Relaxed structures: amorphous Ge11Sb9Te56Se24

A learned potential made each cell by melting and quenching, and DFT then relaxed it at 0 K.

A cell of the glass, with its volume free (Ge11Sb8Se24Te55), relaxed in r2SCAN+rVV10:
98
Lattice="14.9088 0 0 0 14.9088 0 0 0 14.9088" pbc="T T T"
Se 4.008 13.98 0.221
Te 13.993 8.341 0.284
Te 8.196 11.486 0.361
Te 1.264 5.797 0.543
Se 2.733 3.709 0.554
Se 8.995 3.177 0.789
Se 11.047 14.898 0.818
Te 7.069 14.606 1.33
Ge 12.901 1.35 1.515
Ge 9.201 1.103 1.874
Se 5.591 1.73 1.898
Ge 0.573 13.099 1.856
Te 5.94 10.695 2.023
Sb 7.152 4.553 2.332
Se 8.572 6.776 2.461
Te 14.306 10.848 2.624
Te 11.183 12.029 2.603
Te 12.823 7.513 2.711
Te 1.742 9.228 2.725
Se 14.413 0.117 2.841
Te 0.165 5.374 3.046
Te 2.915 13.325 3.028
Te 12.281 3.331 3.098
Te 4.525 6.261 3.138
Te 10.517 9.445 3.338
Se 9.105 0.908 4.244
Ge 5.05 1.403 4.24
Se 2.776 2.038 4.317
Te 6.649 10.233 4.532
Te 5.81 13.827 4.712
Te 6.454 7.22 4.82
Te 1.292 7.507 4.833
Ge 10.709 2.505 4.992
Sb 11.919 13.195 5.138
Se 9.291 4.442 5.219
Te 1.272 12.961 5.548
Se 12.403 7.089 5.78
Te 14.515 1.794 5.861
Se 5.951 2.837 5.894
Sb 3.503 4.017 5.894
Te 3.188 9.406 6.192
Te 13.592 11.162 6.185
Sb 11.036 9.515 6.309
Te 9.527 12.268 6.391
Ge 10.427 6.048 6.544
Se 8.887 7.853 6.796
Te 0.198 4.299 6.875
Te 11.711 1.528 7.198
Te 4.867 7.472 7.217
Te 1.38 0.149 7.339
Te 5.49 14.446 7.44
Se 9.053 1.573 7.864
Se 7.161 5.086 8.083
Te 2.588 3.298 8.544
Se 7.411 10.694 8.524
Te 5.156 11.932 8.477
Se 10.963 5.054 8.638
Te 1.619 10.084 8.602
Te 10.93 13.062 8.748
Ge 9.004 3.706 8.809
Te 14.049 6.887 9.182
Sb 1.9 7.336 9.546
Te 10.481 9.068 9.498
Te 5.168 2.298 9.698
Te 14.111 2.551 10.448
Ge 7.025 5.45 10.436
Sb 8.968 11.649 10.444
Te 7.532 14.292 10.409
Te 12.649 10.148 10.88
Se 8.454 3.674 11.14
Se 4.724 5.446 11.059
Se 4.466 9.491 11.104
Te 0.726 11.232 11.224
Te 12.856 14.159 11.195
Te 13.663 5.133 11.308
Te 7.801 7.741 11.438
Te 3.09 12.961 11.429
Te 11.164 1.442 11.703
Te 1.662 2.06 11.784
Se 1.52 7.385 12.179
Ge 5.308 7.506 12.185
Ge 2.402 9.555 12.336
Te 4.791 1.859 12.378
Te 9.01 0.104 12.703
Te 11.647 12.03 12.661
Te 5.646 13.971 12.693
Te 6.551 10.937 13.103
Te 12.144 7.56 13.187
Ge 2.555 12.61 13.939
Te 10.842 5.417 14.389
Te 10.284 9.487 14.376
Se 0.277 13.213 14.388
Se 13.785 2.447 14.511
Te 6.269 4.854 14.537
Sb 1.337 1.624 14.622
Se 2.777 10.266 14.568
Sb 8.511 7.088 14.701
Te 4.973 7.346 14.796

A cell of the glass, with its volume free (Ge11Sb10Se24Te57), relaxed in r2SCAN+rVV10:
102
Lattice="15.2694 0 0 0 15.2694 0 0 0 15.2694" pbc="T T T"
Te 4.354 3.403 0.259
Sb 5.946 1.011 0.414
Se 8.239 13.934 0.446
Te 9.953 6.445 0.612
Te 5.012 7.875 0.712
Se 0.906 14.265 0.926
Se 1.654 6.038 0.958
Te 12.469 0.142 1.647
Se 13.717 11.456 1.581
Te 9.638 3.905 1.675
Se 4.133 14.753 1.67
Te 2.668 10.657 1.85
Te 12.636 7.833 1.99
Te 13.472 5.142 2.226
Ge 0.629 12.307 2.221
Te 0.483 2.495 2.296
Te 6.602 6.444 2.443
Se 10.235 11.664 2.647
Te 8.889 7.975 2.723
Ge 1.963 4.613 2.806
Ge 8.69 13.473 2.751
Te 4.438 3.751 2.995
Te 15.124 8.596 3.196
Sb 12.403 13.027 3.256
Se 9.639 0.201 3.641
Te 11.618 3.786 3.803
Te 5.23 14.958 3.912
Te 6.627 12.577 4.059
Te 5.067 8.573 4.21
Te 0.374 13.024 4.68
Se 1.666 5.661 4.919
Te 0.21 1.797 5.032
Sb 14.414 6.366 4.959
Sb 15.113 10.326 5.626
Te 3.337 10.48 5.578
Te 8.148 1.055 5.708
Se 12.493 10.432 5.689
Te 7.269 5.275 5.777
Te 10.758 7.041 6.171
Te 4.999 6.794 6.39
Te 13.394 3.648 6.467
Te 11.906 14.364 6.518
Te 11.103 1.678 6.609
Se 1.963 2.978 6.713
Ge 12.565 8.568 7.212
Te 7.983 13.951 7.21
Se 14.778 7.639 7.331
Se 0.227 14.96 7.784
Se 4.026 15.14 7.787
Se 6.294 2.275 7.923
Te 11.205 4.999 7.934
Te 2.89 9.059 7.893
Ge 2.063 1.117 8.237
Te 7.27 8.758 8.421
Sb 2.93 12.835 8.38
Sb 7.6 4.413 8.509
Te 8.915 10.97 8.545
Te 14.773 11.713 8.57
Te 2.896 4.975 8.789
Se 5.412 12.207 8.805
Ge 5.008 9.914 9.211
Te 11.554 13.558 9.183
Se 11.957 8.879 9.488
Te 9.095 14.897 9.555
Te 5.374 5.77 9.788
Te 12.985 2.231 10.039
Ge 13.944 9.928 10.248
Te 14.301 4.633 10.318
Sb 15.125 14.056 10.289
Te 5.801 1.26 10.404
Se 1.877 1.525 10.606
Ge 1.494 3.871 10.781
Te 9.135 6.822 10.839
Te 0.394 7.962 10.875
Se 2.322 13.43 10.878
Te 9.244 11.271 11.301
Te 4.284 10.163 11.717
Te 6.924 3.42 11.752
Te 7.596 9.026 12.059
Te 13.29 11.375 12.323
Te 3.449 7.621 12.378
Ge 12.786 1.451 12.523
Te 6.796 13.276 12.543
Te 10.958 5.863 12.651
Te 10.974 14.849 12.702
Se 2.43 4.531 12.864
Te 11.98 8.531 13.004
Ge 14.472 7.729 13.226
Te 4.85 15.244 13.25
Te 15.144 0.702 13.339
Te 0.754 11.168 13.353
Te 5.895 6.776 13.598
Se 7.963 2.601 13.962
Se 14.07 5.564 14.02
Se 12.02 2.953 14.203
Se 8.377 9.825 14.376
Te 3.461 11.742 14.744
Ge 0.765 4.217 14.782
Se 0.348 9.094 14.811
Sb 10.133 1.276 14.873
Sb 13.936 13.933 14.926
Sb 6.678 11.879 15.029

A cell of the glass, with its volume free (Ge11Sb8Se24Te55), relaxed in r2SCAN+rVV10:
98
Lattice="15.093 0 0 0 15.093 0 0 0 15.093" pbc="T T T"
Se 0.731 0.609 0.043
Sb 13.881 10.224 0.109
Se 2.232 12.311 0.107
Ge 11.674 12.679 0.34
Te 14.346 4.358 0.473
Te 3.858 5.622 0.579
Ge 1.323 2.788 0.773
Ge 5.869 14.211 0.94
Se 11.8 14.965 0.952
Te 8.135 0.429 1.14
Ge 2.197 14.332 1.337
Ge 7.567 3.022 1.523
Te 5.81 11.636 1.581
Se 9.898 3.663 1.892
Te 4.971 8.279 1.978
Se 4.181 0.333 2.117
Te 0.791 8.26 2.083
Se 12.416 11.174 2.053
Te 9.126 9.064 2.479
Te 7.375 6.866 2.739
Se 2.315 2.972 2.909
Te 13.254 3.903 2.957
Te 0.375 13.443 3.044
Se 6.053 3.823 3.125
Sb 9.549 13.402 3.516
Te 2.191 11.448 3.75
Te 7.535 10.942 3.756
Te 9.637 5.055 4.021
Te 1.337 6.518 4.165
Te 11.43 0.432 4.302
Sb 0.587 1.822 4.495
Ge 13.935 5.826 4.607
Te 4.504 9.068 4.605
Se 12.534 7.78 4.67
Te 7.568 14.814 5.085
Te 7.766 3.392 5.229
Se 2.661 0.261 5.265
Se 10.952 12.096 5.342
Te 5.56 13.082 5.763
Te 4.43 6.775 6.145
Sb 1.509 10.45 6.272
Se 14.072 10.985 6.256
Te 9.381 10.402 6.414
Te 14.213 14.545 6.493
Te 3.963 2.431 6.599
Te 1.111 3.651 6.621
Te 13.344 4.305 6.59
Te 7.229 7.122 6.681
Ge 13.452 8.723 6.691
Te 10.396 0.199 6.887
Ge 1.65 14.548 7.308
Te 9.84 2.877 7.404
Se 0.13 7.564 7.763
Se 2.443 12.348 7.801
Ge 6.417 12.235 8.106
Se 4.778 4.523 8.161
Se 8.79 12.071 8.275
Se 5.258 10.163 8.413
Se 11.814 8.766 8.462
Te 9.288 5.967 8.574
Te 12.983 0.541 8.757
Sb 6.926 2.403 8.869
Te 7.185 8.632 9.085
Te 2.895 0.801 9.203
Te 8.273 0.039 9.845
Sb 13.614 7.575 9.908
Te 2.855 7.793 10
Te 5.912 13.626 10.239
Te 12.245 13.394 10.266
Sb 3.441 4.22 10.425
Te 14.23 4.172 10.44
Te 11.432 4.263 10.444
Te 7.868 4.539 10.458
Se 14.646 9.659 11.163
Te 3.135 12.025 11.159
Te 14.568 1.595 11.345
Te 5.273 2.219 11.256
Te 1.772 14.444 11.383
Te 4.651 6.478 11.589
Te 10.785 0.04 11.876
Ge 1.297 8.277 12.018
Te 7.274 9.835 12.209
Te 11.372 8.666 12.298
Te 9.008 11.971 12.277
Te 8.923 7.528 12.781
Te 11.057 4.808 13.136
Se 0.604 6.259 13.109
Se 13.05 12.109 13.587
Te 12.797 0.842 13.746
Sb 4.401 11.987 13.699
Se 5.291 14.398 13.708
Te 9.565 2.557 13.834
Se 2.422 9.235 13.872
Te 3.133 3.397 14.138
Te 7.055 3.784 14.183
Se 12.443 8.108 14.538
Ge 1.821 7.153 14.992
Te 9.132 12.159 15.012

A cell of the glass, with its volume free (Ge11Sb10Se24Te57), relaxed in r2SCAN+rVV10:
102
Lattice="15.096 0 0 0 15.096 0 0 0 15.096" pbc="T T T"
Te 1.881 13.449 0.039
Te 8.271 4.808 0.112
Sb 3.098 5.217 0.519
Te 6.538 11.932 0.542
Te 11.34 13.212 0.78
Te 13.548 7.205 0.965
Te 4.511 0.427 1.102
Se 2.336 8.301 1.529
Te 10.119 9.937 1.574
Te 13.1 1.893 1.656
Te 8.905 14.19 1.814
Te 5.569 5.368 2.035
Te 5.997 8.091 2.092
Te 6.702 1.692 2.235
Ge 4.903 13.212 2.256
Te 2.589 12.025 2.369
Te 2.142 2.349 2.51
Ge 0.172 8.445 2.505
Se 14.337 10.617 2.725
Te 14.616 14.927 2.759
Te 9.624 3.632 2.961
Te 9.422 7.649 2.992
Te 0.331 4.278 3.42
Te 12.355 13.345 3.383
Ge 3.779 8.389 3.46
Te 12.013 6.902 3.719
Te 9.446 11.564 3.797
Te 11.379 1.699 3.959
Sb 6.461 10.736 4.167
Se 5.93 13.312 4.409
Se 0.075 7.769 4.781
Sb 13.14 9.453 4.792
Se 3.715 10.326 4.79
Se 3.371 6.51 4.85
Te 3.856 1.9 4.981
Te 8.861 5.185 5.15
Te 6.536 3.485 5.476
Te 8.604 0.419 5.604
Sb 13.445 3.807 5.579
Te 1.692 14.27 6.398
Te 9.943 13.31 6.504
Se 7.261 10.161 6.643
Te 14.025 13.555 6.585
Te 1.78 1.928 6.786
Se 13.805 1.532 6.901
Te 0 10.997 6.91
Se 0.289 4.942 6.987
Ge 3.84 7.436 6.973
Te 10.201 8.981 7.075
Te 9.617 2.331 7.425
Se 7.629 6.481 7.735
Ge 6.076 8.312 7.65
Ge 6.018 4.671 7.766
Te 12.513 7.76 7.886
Te 4.34 11.965 8.019
Te 11.697 4.958 8.183
Se 3.833 5.409 8.207
Se 2.116 8.556 8.197
Se 6.378 15.052 8.266
Te 11.718 1.051 8.523
Sb 7.959 12.838 8.751
Ge 14.184 4.682 9.012
Sb 1.955 13.043 9.145
Ge 3.601 9.973 9.511
Te 14.024 10.124 9.492
Se 6.484 3.201 9.577
Te 9.534 10.123 9.879
Te 11.844 11.978 9.952
Te 5.727 8.701 10.19
Te 14.095 14.048 10.15
Se 14.556 2.715 10.31
Ge 5.369 14.668 10.363
Te 9.679 14.25 10.539
Se 14.982 6.291 10.579
Se 3.014 14.964 10.577
Se 2.887 3.618 10.913
Se 6.218 12.484 11.07
Se 10.548 6.994 11.287
Te 6.679 5.06 11.354
Te 2.078 10.773 11.55
Ge 0.73 4.275 11.607
Te 9.733 2.862 11.701
Se 6.254 0.86 12.177
Sb 11.73 4.828 12.163
Ge 4.329 4.728 12.471
Te 13.09 9.627 12.535
Te 8.919 10.485 12.704
Sb 7.791 13.947 12.76
Te 13.932 14.165 12.888
Sb 3.85 12.405 13.174
Te 11.138 1.173 13.354
Se 3.598 6.742 13.497
Sb 10.199 8.118 13.639
Te 15.016 8.003 13.719
Te 14.695 11.67 13.878
Te 7.532 7.215 13.976
Te 0.049 4.433 14.122
Se 4.242 3.232 14.312
Se 4.717 10.412 14.547
Te 0.579 1.836 14.916
Te 11.072 5.029 14.926
Te 8.682 1.297 15.069

A cell of the glass, with its volume free (Ge11Sb8Se24Te55), relaxed in r2SCAN+rVV10:
98
Lattice="14.9606 0 0 0 14.9606 0 0 0 14.9606" pbc="T T T"
Se 1.827 3.869 0.666
Te 8.11 1.708 0.775
Te 9.947 4.576 0.826
Sb 9.502 8.909 0.772
Se 2.119 11.596 0.754
Te 10.218 11.772 0.807
Te 5.587 14.494 0.938
Ge 14.148 1.213 1.205
Ge 2.723 1.771 1.354
Te 11.882 14.917 1.44
Te 7.904 6.276 1.539
Te 0.057 7.034 1.869
Te 13.409 10.48 1.852
Ge 4.043 12.446 1.887
Se 1.093 0.187 2.126
Se 5.568 10.598 2.224
Te 5.86 3.766 2.379
Te 13.383 3.301 2.694
Ge 0.935 10.803 2.658
Sb 1.044 4.579 3.07
Te 4.48 6.103 3.386
Te 8.502 8.966 3.42
Te 4.143 1.952 3.519
Te 7.259 13.419 3.639
Te 1.926 8.617 3.748
Ge 13.306 7.206 3.942
Se 11.4 5.904 4.087
Se 12.727 9.56 4.12
Te 9.303 11.542 4.117
Te 12.328 14.111 4.066
Se 9.668 2.081 4.157
Te 0.801 12.705 4.41
Te 3.582 12.968 4.45
Sb 12.892 1.663 5.307
Se 7.744 5.505 5.409
Te 0.824 1.622 5.541
Sb 8.677 0.027 5.614
Se 14.795 6.577 5.709
Te 3.726 5.221 5.82
Te 5.926 9.617 5.778
Ge 8.551 3.312 5.871
Te 3.146 10.038 6.151
Se 6.841 1.735 6.413
Sb 13.043 4.888 6.666
Te 11.03 6.778 7.172
Te 10.954 12.398 7.281
Te 6.116 5.46 7.373
Sb 14.095 10.069 7.478
Te 0.152 12.76 7.718
Te 2.411 7.891 7.81
Te 4.458 13.996 7.939
Te 12.373 14.76 7.928
Te 10.16 3.475 7.996
Te 6.993 10.405 8.14
Te 7.127 13.198 8.073
Te 1.396 0.949 8.168
Se 10.019 0.98 8.577
Te 14.513 5 9.134
Te 11.934 10.669 9.24
Se 0.825 9.265 9.302
Sb 3.765 2.44 9.548
Se 3.74 5.053 9.552
Te 13.907 2.437 9.953
Te 11.29 6.681 10.001
Te 7.544 4.916 10.397
Te 8.76 7.713 10.358
Te 14.621 12.597 10.502
Te 4.067 12.885 10.483
Te 6.474 2.089 10.791
Se 4.895 7.915 11.091
Te 1.809 14.151 11.345
Te 10.351 13.222 11.54
Te 11.736 3.111 11.619
Se 2.33 2.569 11.73
Te 13.365 8.516 11.702
Ge 3.234 4.75 11.892
Te 7.676 13.536 12.165
Se 2.046 10.113 12.354
Se 1.591 6.331 12.571
Sb 6.53 6.45 12.682
Ge 3.213 8.08 12.694
Te 12.498 0.197 12.929
Se 11.259 9.332 12.94
Te 8.405 1.745 13.013
Te 9.068 4.602 12.975
Ge 11.402 11.673 13.439
Se 4.956 4.521 13.464
Se 4.906 11.65 13.551
Te 13.79 12.658 13.709
Se 14.663 1.419 13.839
Te 13.168 4.184 13.804
Te 0.128 9.436 13.853
Se 7.588 9.546 14.017
Se 3.909 0.84 14.44
Te 11.747 6.466 14.5
Ge 7.184 12.314 14.584
Se 4.042 7.881 14.943
Ge 5.364 9.827 14.941

A cell of the glass, with its volume free (Ge11Sb10Se24Te57), relaxed in r2SCAN+rVV10:
102
Lattice="15.2152 0 0 0 15.2152 0 0 0 15.2152" pbc="T T T"
Te 4.981 15.178 0.225
Te 14.435 8.143 0.722
Sb 7.473 11.085 1.129
Te 8.652 4.663 1.321
Te 14.865 11.644 1.281
Te 8.135 0.552 1.365
Se 4.699 4.559 1.376
Te 9.288 8.944 1.37
Te 1.944 7.845 1.679
Te 14.982 2.218 1.897
Te 0.707 5.103 2.028
Te 12.211 11.419 2.051
Te 5.37 6.937 2.167
Te 0.737 13.82 2.529
Se 11.294 2.247 2.896
Te 12.898 8.455 3.001
Te 4.263 12.404 2.983
Ge 2.997 4.244 3.05
Sb 10.964 14.905 3.156
Sb 8.696 2.638 3.266
Te 8.07 12.223 3.646
Te 2.797 1.766 3.935
Se 12.793 5.893 3.892
Te 1.875 11.539 4.014
Te 8.709 6.634 4.346
Te 5.956 10.564 4.439
Te 1.261 7.822 4.581
Se 13.042 14.728 4.729
Te 3.818 5.709 5.087
Te 6.104 4.018 5.286
Se 9.279 15.075 5.25
Se 13.549 3.048 5.434
Ge 11.08 6.496 5.428
Se 14.077 11.115 5.502
Sb 11.875 12.602 5.717
Se 5.832 0.018 5.794
Te 3.088 9.499 5.84
Ge 4.554 2.014 5.88
Se 11.757 8.694 6.001
Te 7.621 8.53 6.239
Se 9.786 1.936 6.263
Sb 0.422 4.049 6.653
Te 0.949 14.458 6.685
Te 14.799 6.812 7.036
Se 11.238 4.848 7.121
Sb 13.372 1.309 7.41
Ge 14.693 12.4 7.385
Te 9.848 9.603 7.589
Se 3.99 12.463 7.568
Se 7.859 12.883 7.7
Se 3.414 2.439 7.921
Ge 5.764 14.021 7.862
Te 5.793 5.955 8.052
Se 12.557 13.09 8.194
Se 10.873 1.586 8.326
Te 9.383 5.611 8.734
Te 7.148 10.595 8.769
Se 0.657 10.967 8.817
Se 14.773 3.094 8.886
Te 1.642 7.224 8.911
Ge 4.936 3.74 9.285
Te 1.205 15.004 9.359
Te 7.115 2.304 9.5
Te 4.282 11.609 9.995
Ge 5.871 0.062 10.059
Te 6.391 7.688 10.148
Ge 1.793 12.585 10.174
Sb 14.692 6.342 10.548
Te 10.078 11.323 10.629
Te 13.494 8.94 10.778
Te 11.061 5.354 10.931
Te 12.563 0.959 11.085
Te 3.014 3.94 11.088
Te 3.918 8.211 11.336
Se 3.953 0.145 11.543
Se 7.355 14.165 11.612
Ge 11.427 7.796 11.888
Te 7.253 4.697 12.025
Se 9.463 9.261 12.023
Te 12.305 12.192 12.066
Te 0.611 12.634 12.506
Te 14.229 2.304 12.806
Te 3.857 5.897 12.911
Sb 10.95 14.619 12.906
Ge 5.413 14.177 13.014
Te 0.556 5.993 13.188
Te 1.272 10.063 13.188
Te 5.265 11.55 13.202
Se 10.21 2.392 13.412
Te 6.154 2.725 13.626
Te 13.079 5.134 13.566
Te 8.041 6.665 13.857
Se 11.772 7.421 14.237
Te 2.297 15.13 14.562
Te 5.729 7.927 14.8
Sb 10.854 10.462 14.763
Se 9.086 12.405 14.751
Ge 8.403 2.598 14.932
Te 3.291 10.862 15.007
Te 12.638 14.715 15.143
Sb 12.405 2.33 15.195
Te 1.76 2.549 15.182
